Relaxed structures: monolayer PdSe2 on Sn(100)

The learned potential PET-MAD placed the sheet on the contact. DFT then relaxed the sheet and the contact's outer planes.

The sheet on a slab of the contact (Pd8Se16Sn56), relaxed in r2SCAN+rVV10:
80
Lattice="0 5.8466 0 -22.5662 0 0 0 0 27.2793" pbc="T T F"
Sn -20.144 0 6.975
Sn -16.92 0 6.975
Sn -13.697 0 6.975
Sn -10.473 0 6.975
Sn -7.249 0 6.975
Sn -4.025 0 6.975
Sn -0.801 0 6.975
Sn -20.95 2.924 6.976
Sn -17.726 2.924 6.976
Sn -14.502 2.924 6.976
Sn -11.279 2.924 6.976
Sn -8.055 2.924 6.976
Sn -4.831 2.924 6.976
Sn -1.607 2.924 6.976
Sn -22.563 0 9.842
Sn -19.34 0 9.842
Sn -16.116 0 9.842
Sn -12.892 0 9.842
Sn -9.668 0 9.842
Sn -6.444 0 9.842
Sn -3.221 0 9.842
Sn -21.757 2.923 9.841
Sn -18.534 2.923 9.841
Sn -15.31 2.923 9.841
Sn -12.086 2.923 9.841
Sn -8.862 2.923 9.841
Sn -5.639 2.923 9.841
Sn -2.415 2.923 9.841
Sn -20.147 0 12.792
Sn -16.923 0 12.792
Sn -13.699 0 12.792
Sn -10.476 0 12.792
Sn -7.252 0 12.792
Sn -4.028 0 12.792
Sn -0.804 0 12.792
Sn -20.953 2.924 12.793
Sn -17.729 2.924 12.793
Sn -14.505 2.924 12.793
Sn -11.282 2.924 12.793
Sn -8.058 2.924 12.793
Sn -4.834 2.924 12.793
Sn -1.61 2.924 12.793
Sn -12.199 2.867 15.586
Sn -5.697 2.885 15.63
Sn -16.055 5.813 15.632
Sn -9.539 5.789 15.58
Sn -0.071 0.049 15.684
Sn -18.569 2.917 15.685
Sn -2.398 2.916 15.703
Sn -21.701 2.972 15.681
Sn -19.35 5.841 15.701
Sn -3.191 5.838 15.688
Sn -15.23 2.896 15.775
Sn -8.807 2.875 15.767
Sn -12.939 5.799 15.758
Sn -6.503 5.815 15.768
Se -10.067 0.325 18.373
Se -11.644 3.249 18.374
Se -15.888 0.32 18.502
Se -5.813 3.243 18.494
Se -4.198 0.326 18.582
Se -17.506 3.25 18.6
Se -21.3 0.321 18.732
Se -0.367 3.243 18.72
Pd -9.357 2.587 18.916
Pd -12.349 5.509 18.929
Pd -15.176 2.598 18.973
Pd -6.529 5.521 18.961
Pd -3.671 2.563 19.393
Pd -18.02 5.487 19.422
Pd -20.731 2.566 19.5
Pd -0.951 5.49 19.472
Se -12.997 1.835 19.799
Se -8.706 4.757 19.792
Se -7.228 1.823 19.864
Se -14.478 4.747 19.877
Se -18.528 1.857 20.286
Se -1.524 1.853 20.322
Se -3.155 4.777 20.253
Se -20.169 4.779 20.351

The sheet on a slab of the contact (Pd8Se16Sn70), relaxed in r2SCAN+rVV10:
94
Lattice="0 5.8466 0 -22.5662 0 0 0 0 30.1995" pbc="T T F"
Sn -22.56 0.001 6.985
Sn -19.337 0.001 6.985
Sn -16.113 0.001 6.985
Sn -12.889 0.001 6.985
Sn -9.665 0.001 6.985
Sn -6.442 0.001 6.985
Sn -3.218 0.001 6.985
Sn -21.754 2.924 6.984
Sn -18.531 2.924 6.984
Sn -15.307 2.924 6.984
Sn -12.083 2.924 6.984
Sn -8.859 2.924 6.984
Sn -5.636 2.924 6.984
Sn -2.412 2.924 6.984
Sn -20.144 0 9.867
Sn -16.92 0 9.867
Sn -13.697 0 9.867
Sn -10.473 0 9.867
Sn -7.249 0 9.867
Sn -4.025 0 9.867
Sn -0.801 0 9.867
Sn -20.95 2.924 9.868
Sn -17.726 2.924 9.868
Sn -14.502 2.924 9.868
Sn -11.279 2.924 9.868
Sn -8.055 2.924 9.868
Sn -4.831 2.924 9.868
Sn -1.607 2.924 9.868
Sn -22.563 0 12.801
Sn -19.34 0 12.801
Sn -16.116 0 12.801
Sn -12.892 0 12.801
Sn -9.668 0 12.801
Sn -6.444 0 12.801
Sn -3.221 0 12.801
Sn -21.757 2.923 12.8
Sn -18.534 2.923 12.8
Sn -15.31 2.923 12.8
Sn -12.086 2.923 12.8
Sn -8.862 2.923 12.8
Sn -5.639 2.923 12.8
Sn -2.415 2.923 12.8
Sn -20.147 0 15.706
Sn -16.923 0 15.706
Sn -13.699 0 15.706
Sn -10.476 0 15.706
Sn -7.252 0 15.706
Sn -4.028 0 15.706
Sn -0.804 0 15.706
Sn -20.953 2.924 15.707
Sn -17.729 2.924 15.707
Sn -14.505 2.924 15.707
Sn -11.282 2.924 15.707
Sn -8.058 2.924 15.707
Sn -4.834 2.924 15.707
Sn -1.61 2.924 15.707
Sn -15.422 2.892 18.519
Sn -12.777 5.815 18.517
Sn -3.279 0.048 18.646
Sn -21.775 2.915 18.632
Sn -8.936 2.881 18.558
Sn -2.356 2.971 18.644
Sn -22.562 5.837 18.649
Sn -19.263 5.804 18.559
Sn -6.418 5.837 18.622
Sn -5.635 2.913 18.655
Sn -18.465 2.895 18.788
Sn -12.054 2.9 18.77
Sn -16.144 5.823 18.772
Sn -9.736 5.818 18.786
Se -13.306 0.369 21.245
Se -14.881 3.291 21.246
Se -19.182 0.349 21.392
Se -9.005 3.272 21.39
Se -7.383 0.359 21.492
Se -20.804 3.283 21.504
Se -1.981 0.35 21.667
Pd -12.557 2.644 21.706
Se -3.62 3.272 21.66
Pd -15.629 5.566 21.709
Pd -18.452 2.638 21.788
Pd -9.734 5.562 21.786
Pd -6.88 2.595 22.324
Pd -21.3 5.519 22.341
Pd -1.417 2.596 22.437
Pd -4.192 5.519 22.422
Se -10.456 1.843 22.731
Se -16.299 1.858 22.662
Se -17.729 4.766 22.732
Se -11.887 4.782 22.66
Se -21.784 1.883 23.231
Se -6.391 4.805 23.212
Se -4.75 1.881 23.293
Se -0.865 4.806 23.308
